Relaxed structures: Fm-3m Au(111) on Pc Ag2ZnSiS4(010)

14 cells of Au(111) on 2 of Ag2ZnSiS4(010), with [2-1-1] along [001]; the film is strained by +1.7% and −3.5% in the plane and +1.2% along its normal. The learned potential PET-MAD placed the film on the substrate, for up to three pairs of terminations. DFT then relaxed up to 6 Å on each side of the interface, with the rest of the substrate held and the rest of the film rigid, and the same atoms of each slab alone.

The interface (Ag24Au70S48Si12Zn12), relaxed in r2SCAN+rVV10:
166
Lattice="6.3372 7.8577 0 -6.4669 7.8577 0 0 0 43.2" pbc="T T F"
S -2.709 6.219 6.731
S 3.693 6.219 6.731
S -2.426 9.695 7.055
S 3.976 9.695 7.055
Ag -0.472 5.83 7.61
Ag -0.537 13.687 7.61
S -5.384 7.921 7.657
S 1.018 7.921 7.657
Zn -0.246 1.883 7.795
Zn -0.311 9.741 7.795
Si -3.228 7.889 7.87
Si 3.174 7.889 7.87
Ag -3.052 4.118 8.083
Ag -3.117 11.976 8.083
S 0.747 3.829 8.428
S 0.682 11.687 8.428
S -2.614 7.838 9.957
Ag -0.065 7.834 10.011
S 3.788 7.838 9.957
Ag -0.129 15.692 10.011
Si 0.008 3.986 10.434
Si -0.057 11.844 10.434
S -2.123 4.074 10.503
S -2.188 11.932 10.503
Zn -3.211 5.993 11.209
Zn 3.191 5.993 11.209
S 0.851 5.757 11.258
Ag -3.381 9.839 11.268
Ag 3.022 9.839 11.268
S 0.786 13.615 11.258
S 0.596 2.172 11.403
S 0.531 10.03 11.403
S -2.624 6.128 13.48
S 3.778 6.128 13.48
Ag -0.141 5.905 13.614
S -2.413 9.647 13.637
S 3.99 9.647 13.637
Ag -0.206 13.762 13.614
Zn -0.024 2.027 13.653
Zn -0.089 9.884 13.653
S -5.376 7.997 14.405
S 1.026 7.997 14.405
Si -3.25 7.895 14.504
Si 3.152 7.895 14.504
Ag -3.233 3.929 14.708
Ag 3.169 3.929 14.708
S 0.648 3.872 14.88
S 0.583 11.729 14.88
S -2.586 7.801 16.531
S 3.817 7.801 16.531
Ag 0 0 16.703
Ag -0.065 7.858 16.703
Si -0.017 3.966 16.907
Si -0.082 11.823 16.907
S -2.143 4.068 17.006
S -2.207 11.926 17.006
S 0.821 5.719 17.774
Zn -3.257 5.955 17.758
Zn 3.145 5.955 17.758
Ag -3.375 9.834 17.797
Ag 3.027 9.834 17.797
S 0.756 13.576 17.774
S 0.61 2.199 17.931
S 0.545 10.057 17.931
S -2.7 6.125 20.042
S 3.792 6.159 19.996
Ag -0.226 6.021 20.093
Ag -0.197 13.902 20.116
Zn -0.023 1.984 20.178
S -2.422 9.602 20.182
S 3.991 9.649 20.16
Zn -0.096 9.888 20.172
S 1.032 8.017 20.923
Ag 3.039 3.92 20.992
Si -3.305 7.888 21.098
Si 3.159 7.909 21.055
S -5.431 8.033 21.139
Ag -3.191 3.907 21.292
S 0.557 3.928 21.286
S 0.618 11.783 21.261
S -2.643 7.772 23.141
S 3.798 7.839 23.099
Ag -0.145 7.72 23.171
S -2.217 12.003 23.229
Si -0.099 11.782 23.257
Si 0.052 3.925 23.357
S -2.091 3.95 23.573
Ag 6.292 7.841 23.678
S 0.918 5.7 24.178
S 0.858 2.233 24.325
S 0.406 9.987 24.26
S 0.759 13.443 24.284
Zn -3.161 5.854 24.369
Zn 3.292 5.908 24.38
Ag -2.981 9.989 24.442
Ag 2.928 9.772 24.548
Au 1.314 5.592 26.743
Au 4.089 6.689 26.676
Au -0.982 7.247 26.717
Au -0.577 10.028 26.656
Au -2.837 11.776 26.704
Au -0.063 12.855 26.736
Au 0.887 2.757 26.791
Au -1.416 4.438 26.8
Au -5.984 7.787 26.824
Au 1.801 8.366 26.806
Au 4.538 9.455 26.811
Au -3.609 6.153 26.855
Au -3.269 8.903 26.907
Au 2.255 11.192 26.877
Au -1.145 11.608 29.111
Au -0.162 1.486 29.211
Au -2.446 3.177 29.23
Au 0.293 4.295 29.156
Au 3.001 5.425 29.161
Au -1.994 6.006 29.249
Au 0.708 7.104 29.167
Au -4.344 7.651 29.241
Au 3.442 8.217 29.221
Au -1.542 8.825 29.191
Au 1.133 9.909 29.194
Au -3.886 10.485 29.193
Au 1.561 12.719 29.199
Au -0.756 14.395 29.184
Au -0.805 3.039 31.577
Au 1.929 4.162 31.577
Au -3.106 4.723 31.577
Au -0.371 5.845 31.577
Au 2.363 6.968 31.577
Au -2.671 7.529 31.577
Au 5.098 8.09 31.577
Au 0.063 8.652 31.577
Au -4.972 9.213 31.577
Au 2.798 9.774 31.577
Au -2.237 10.335 31.577
Au 0.497 11.458 31.577
Au -1.803 13.142 31.577
Au 0.931 14.264 31.577
Au 0.866 2.86 33.983
Au -1.435 4.544 33.983
Au 1.3 5.667 33.983
Au -3.735 6.228 33.983
Au 4.034 6.789 33.983
Au -1.001 7.351 33.983
Au -6.035 7.912 33.983
Au 1.734 8.473 33.983
Au -3.301 9.034 33.983
Au 4.468 9.596 33.983
Au -0.567 10.157 33.983
Au 2.168 11.279 33.983
Au -2.867 11.841 33.983
Au -0.132 12.963 33.983
Au -0.202 1.569 36.448
Au -2.502 3.253 36.448
Au 0.233 4.376 36.448
Au 2.967 5.498 36.448
Au -2.068 6.059 36.448
Au 0.667 7.182 36.448
Au -4.368 7.743 36.448
Au 3.401 8.305 36.448
Au -1.634 8.866 36.448
Au 1.101 9.988 36.448
Au -3.934 10.55 36.448
Au -1.2 11.672 36.448
Au 1.535 12.795 36.448
Au -0.765 14.478 36.448

The strained slab of Fm-3m Au(111) alone (Au70), relaxed in r2SCAN+rVV10:
70
Lattice="6.3372 7.8577 0 -6.4669 7.8577 0 0 0 23.04" pbc="T T F"
Au 0.955 2.73 6.68
Au -1.345 4.413 6.68
Au 1.389 5.536 6.68
Au -3.646 6.097 6.68
Au 4.124 6.658 6.68
Au -0.911 7.22 6.68
Au -5.946 7.781 6.68
Au 1.823 8.342 6.68
Au -3.212 8.903 6.68
Au 4.558 9.465 6.68
Au -0.477 10.026 6.68
Au 2.257 11.149 6.68
Au -2.777 11.71 6.68
Au -0.043 12.832 6.68
Au -0.136 1.465 9.135
Au -2.436 3.148 9.135
Au 0.298 4.271 9.135
Au 3.033 5.393 9.135
Au -2.002 5.955 9.135
Au 0.733 7.077 9.135
Au -4.302 7.638 9.135
Au 3.467 8.2 9.135
Au -1.568 8.761 9.135
Au 1.167 9.883 9.135
Au -3.868 10.445 9.135
Au -1.134 11.567 9.135
Au 1.601 12.69 9.135
Au -0.7 14.374 9.135
Au -0.785 3.008 11.512
Au 1.949 4.13 11.512
Au -3.086 4.692 11.512
Au -0.351 5.814 11.512
Au 2.383 6.937 11.512
Au -2.652 7.498 11.512
Au 5.118 8.059 11.512
Au 0.083 8.62 11.512
Au -4.952 9.182 11.512
Au 2.817 9.743 11.512
Au -2.218 10.304 11.512
Au 0.517 11.427 11.512
Au -1.783 13.111 11.512
Au 0.951 14.233 11.512
Au 0.885 2.829 13.918
Au -1.415 4.513 13.918
Au 1.32 5.636 13.918
Au -3.715 6.197 13.918
Au 4.054 6.758 13.918
Au -0.981 7.319 13.918
Au -6.016 7.881 13.918
Au 1.754 8.442 13.918
Au -3.281 9.003 13.918
Au 4.488 9.565 13.918
Au -0.547 10.126 13.918
Au 2.188 11.248 13.918
Au -2.847 11.81 13.918
Au -0.113 12.932 13.918
Au -0.182 1.538 16.383
Au -2.482 3.222 16.383
Au 0.252 4.345 16.383
Au 2.987 5.467 16.383
Au -2.048 6.028 16.383
Au 0.686 7.151 16.383
Au -4.348 7.712 16.383
Au 3.421 8.273 16.383
Au -1.614 8.835 16.383
Au 1.121 9.957 16.383
Au -3.914 10.518 16.383
Au -1.18 11.641 16.383
Au 1.555 12.764 16.383
Au -0.746 14.447 16.383
